Relaxed structures: Fm-3m Ag(100) on P4/nmm SnO(001)

9 cells of Ag(100) on 5 of SnO(001), with [01-1] along [120]; the film is strained by −2.0% and −2.0% in the plane and +2.7% along its normal. The learned potential PET-MAD placed the film on the substrate, for up to three pairs of terminations. DFT then relaxed up to 6 Å on each side of the interface, with the rest of the substrate held and the rest of the film rigid, and the same atoms of each slab alone.

The interface (Ag54O50Sn50), relaxed in r2SCAN+rVV10:
154
Lattice="3.7972 7.5945 0 -7.5945 3.7972 0 0 0 48" pbc="T T F"
Sn -3.802 1.901 6.71
Sn -0.005 1.901 6.71
Sn -3.802 5.698 6.71
Sn -0.005 5.698 6.71
Sn -3.802 9.496 6.71
O -0.006 0.004 7.872
O -1.905 1.902 7.872
O -3.803 3.801 7.872
O -0.006 3.801 7.872
O -5.702 5.699 7.872
O -1.905 5.699 7.872
O 1.892 5.699 7.872
O -3.803 7.598 7.872
O -0.006 7.598 7.872
O -1.905 9.496 7.872
Sn -5.7 3.8 9.025
Sn -1.903 3.8 9.025
Sn 1.894 3.8 9.025
Sn -1.903 7.598 9.025
Sn 1.894 7.598 9.025
Sn -3.797 1.899 11.616
Sn 0 1.899 11.616
Sn -3.797 5.696 11.616
Sn 0 5.696 11.616
Sn -3.797 9.493 11.616
O 0 0 12.768
O -1.899 1.899 12.768
O -3.797 3.797 12.768
O 0 3.797 12.768
O -5.696 5.696 12.768
O -1.899 5.696 12.768
O 1.899 5.696 12.768
O -3.797 7.594 12.768
O 0 7.594 12.768
O -1.899 9.493 12.768
Sn -5.696 3.797 13.919
Sn -1.899 3.797 13.919
Sn 1.899 3.797 13.919
Sn -1.899 7.594 13.919
Sn 1.899 7.594 13.919
Sn -3.797 1.899 16.387
Sn 0 1.899 16.387
Sn -3.797 5.696 16.387
Sn 0 5.696 16.387
Sn -3.797 9.493 16.387
O 0 0 17.538
O -1.899 1.899 17.538
O -3.797 3.797 17.538
O 0 3.797 17.538
O -5.696 5.696 17.538
O -1.899 5.696 17.538
O 1.899 5.696 17.538
O -3.797 7.594 17.538
O 0 7.594 17.538
O -1.899 9.493 17.538
Sn -5.696 3.797 18.69
Sn -1.899 3.797 18.69
Sn 1.899 3.797 18.69
Sn -1.899 7.594 18.69
Sn 1.899 7.594 18.69
Sn -3.797 1.899 21.157
Sn 0 1.899 21.157
Sn -3.797 5.696 21.157
Sn 0 5.696 21.157
Sn -3.797 9.493 21.157
O 0 0 22.309
O -1.899 1.899 22.309
O -3.797 3.797 22.309
O 0 3.797 22.309
O -5.696 5.696 22.309
O -1.899 5.696 22.309
O 1.899 5.696 22.309
O -3.797 7.594 22.309
O 0 7.594 22.309
O -1.899 9.493 22.309
Sn -5.696 3.797 23.461
Sn -1.899 3.797 23.461
Sn 1.899 3.797 23.461
Sn -1.899 7.594 23.461
Sn 1.899 7.594 23.461
Sn 0.021 1.918 25.996
Sn -3.817 5.711 25.996
Sn 0.029 5.678 25.998
Sn -3.81 9.464 25.998
Sn 0.005 9.485 25.97
O -1.895 1.919 27.127
O -3.818 3.791 27.121
O -1.896 5.695 27.111
O 0.032 7.592 27.133
O -1.891 9.46 27.127
O -3.79 11.387 27.111
O 0.007 3.805 27.174
O -5.702 5.697 27.176
O 1.914 5.688 27.178
O -3.8 7.58 27.181
Sn -5.696 3.787 28.262
Sn -1.901 3.8 28.26
Sn -1.889 7.584 28.271
Sn 1.912 7.596 28.27
Sn -5.691 7.59 28.401
Ag -1.193 0.627 30.843
Ag -6.26 3.131 30.848
Ag 0.066 3.149 30.777
Ag -2.474 4.411 30.85
Ag -4.997 5.67 30.776
Ag 1.342 5.682 30.773
Ag -1.181 6.939 30.841
Ag -3.72 8.201 30.773
Ag -3.727 1.878 30.855
Ag -1.822 2.514 32.914
Ag -4.362 3.781 32.914
Ag -0.548 5.047 32.876
Ag -6.895 5.056 32.88
Ag -3.106 6.305 32.879
Ag -5.623 7.574 32.911
Ag 0.707 7.569 32.915
Ag -1.832 8.836 32.915
Ag -4.356 10.092 32.875
Ag -1.19 0.61 34.998
Ag -3.725 1.878 35.03
Ag -6.262 3.146 34.997
Ag 0.07 3.149 35.011
Ag -2.457 4.414 34.997
Ag -4.997 5.674 35.012
Ag 1.343 5.676 35.01
Ag -1.196 6.936 34.998
Ag -3.724 8.202 35.011
Ag -1.827 2.511 37.108
Ag -4.358 3.777 37.108
Ag -6.89 5.042 37.108
Ag -0.561 5.042 37.108
Ag -3.093 6.308 37.108
Ag -5.624 7.574 37.108
Ag 0.705 7.574 37.108
Ag -1.827 8.839 37.108
Ag -4.358 10.105 37.108
Ag -1.198 0.609 39.211
Ag -3.729 1.875 39.211
Ag -6.261 3.141 39.211
Ag 0.068 3.141 39.211
Ag -2.463 4.406 39.211
Ag -4.995 5.672 39.211
Ag 1.334 5.672 39.211
Ag -1.198 6.938 39.211
Ag -3.729 8.204 39.211
Ag -1.831 2.509 41.277
Ag -4.362 3.775 41.277
Ag -6.894 5.041 41.277
Ag -0.565 5.041 41.277
Ag -3.097 6.306 41.277
Ag -5.628 7.572 41.277
Ag 0.701 7.572 41.277
Ag -1.831 8.838 41.277
Ag -4.362 10.104 41.277

The strained slab of Fm-3m Ag(100) alone (Ag54), relaxed in r2SCAN+rVV10:
54
Lattice="3.7972 7.5945 0 -7.5945 3.7972 0 0 0 24" pbc="T T F"
Ag -1.192 0.612 6.829
Ag -3.724 1.878 6.829
Ag -6.255 3.144 6.829
Ag 0.073 3.143 6.829
Ag -2.458 4.409 6.829
Ag -4.99 5.675 6.829
Ag 1.339 5.675 6.829
Ag -1.192 6.941 6.829
Ag -3.724 8.206 6.829
Ag -1.825 2.51 8.865
Ag -4.356 3.776 8.865
Ag -6.888 5.042 8.865
Ag -0.559 5.042 8.865
Ag -3.091 6.308 8.865
Ag -5.622 7.573 8.865
Ag 0.707 7.573 8.865
Ag -1.825 8.839 8.865
Ag -4.356 10.105 8.865
Ag -1.192 0.612 10.943
Ag -3.723 1.877 10.943
Ag -6.255 3.143 10.943
Ag 0.074 3.143 10.943
Ag -2.457 4.409 10.943
Ag -4.989 5.675 10.943
Ag 1.34 5.675 10.943
Ag -1.191 6.94 10.943
Ag -3.723 8.206 10.943
Ag -1.824 2.51 13.047
Ag -4.355 3.776 13.047
Ag -6.887 5.042 13.047
Ag -0.558 5.042 13.047
Ag -3.09 6.308 13.047
Ag -5.621 7.573 13.047
Ag 0.708 7.573 13.047
Ag -1.824 8.839 13.047
Ag -4.355 10.105 13.047
Ag -1.195 0.609 15.15
Ag -3.726 1.875 15.15
Ag -6.258 3.14 15.15
Ag 0.071 3.14 15.15
Ag -2.46 4.406 15.15
Ag -4.992 5.672 15.15
Ag 1.337 5.672 15.15
Ag -1.195 6.937 15.15
Ag -3.726 8.203 15.15
Ag -1.828 2.509 17.217
Ag -4.359 3.775 17.217
Ag -6.891 5.04 17.217
Ag -0.562 5.04 17.217
Ag -3.094 6.306 17.217
Ag -5.625 7.572 17.217
Ag 0.704 7.572 17.217
Ag -1.828 8.838 17.217
Ag -4.359 10.103 17.217
